Relaxed crystal structures

CuMgScS3 (R3m), relaxed in r2SCAN+rVV10:
{"group": "R3m", "cell": {"a": 3.705, "c": 27.274}, "sites": [["Mg", "3a", 0, 0, 0.1678], ["Sc", "3a", 0, 0, 0.3821], ["Cu", "3a", 0, 0, 0.9195], ["S", "3a", 0, 0, 0.0009], ["S", "3a", 0, 0, 0.774], ["S", "3a", 0, 0, 0.5509]]}

CuMgScS3 (P63mc), relaxed in r2SCAN+rVV10:
{"group": "P6_3mc", "cell": {"a": 3.705, "c": 18.206}, "sites": [["Mg", "2b", "1/3", "2/3", 0.4254], ["Sc", "2a", 0, 0, 0.247], ["Cu", "2b", "1/3", "2/3", 0.0526], ["S", "2b", "1/3", "2/3", 0.1748], ["S", "2b", "1/3", "2/3", 0.8344], ["S", "2a", 0, 0, -0.0004]]}

AgMgScS3 (Imm2), relaxed in r2SCAN+rVV10:
{"group": "Imm2", "cell": {"a": 3.724, "b": 5.195, "c": 11.516}, "sites": [["Sc", "2a", 0, 0, 0.008], ["Mg", "2a", 0, 0, 0.3342], ["Ag", "2a", 0, 0, 0.6627], ["S", "2b", 0, 0.5, 0.9851], ["S", "2b", 0, 0.5, 0.355], ["S", "2b", 0, 0.5, 0.6702]]}

BaGdAuSe3 (Cmcm), relaxed in r2SCAN+rVV10:
{"group": "Cmcm", "cell": {"a": 4.233, "b": 14.122, "c": 10.712}, "sites": [["Ba", "4c", 0, 0.2484, 0.25], ["Gd", "4a", 0, 0, 0], ["Au", "4c", 0, 0.5355, 0.25], ["Se", "4c", 0, 0.9207, 0.25], ["Se", "8f", 0, 0.3606, 0.5509]]}

MgAuScS3 (R3m), relaxed in r2SCAN+rVV10:
{"group": "R3m", "cell": {"a": 3.773, "c": 30.832}, "sites": [["Mg", "3a", 0, 0, 0.1426], ["Sc", "3a", 0, 0, 0.7004], ["Au", "3a", 0, 0, 0.9164], ["S", "3a", 0, 0, -0.0093], ["S", "3a", 0, 0, 0.415], ["S", "3a", 0, 0, 0.8424]]}

CuMgScS3 (R3m), relaxed in r2SCAN+rVV10:
{"group": "R3m", "cell": {"a": 3.709, "c": 54.228}, "sites": [["Mg", "3a", 0, 0, 0.083], ["Mg", "3a", 0, 0, 0.4716], ["Sc", "3a", 0, 0, 0.6897], ["Sc", "3a", 0, 0, 0.5794], ["Cu", "3a", 0, 0, 0.8474], ["Cu", "3a", 0, 0, 0.9571], ["S", "3a", 0, 0, -0.0011], ["S", "3a", 0, 0, 0.3858], ["S", "3a", 0, 0, 0.7741], ["S", "3a", 0, 0, 0.1632], ["S", "3a", 0, 0, 0.8884], ["S", "3a", 0, 0, 0.2756]]}

CuMgScS3 (R3m), relaxed in HSE06:
{"group": "R3m", "cell": {"a": 3.729, "c": 54.854}, "sites": [["Mg", "3a", 0, 0, 0.083], ["Mg", "3a", 0, 0, 0.4711], ["Sc", "3a", 0, 0, 0.6898], ["Sc", "3a", 0, 0, 0.5789], ["Cu", "3a", 0, 0, 0.8471], ["Cu", "3a", 0, 0, 0.9575], ["S", "3a", 0, 0, -0.0005], ["S", "3a", 0, 0, 0.3851], ["S", "3a", 0, 0, 0.773], ["S", "3a", 0, 0, 0.1614], ["S", "3a", 0, 0, 0.8884], ["S", "3a", 0, 0, 0.2744]]}
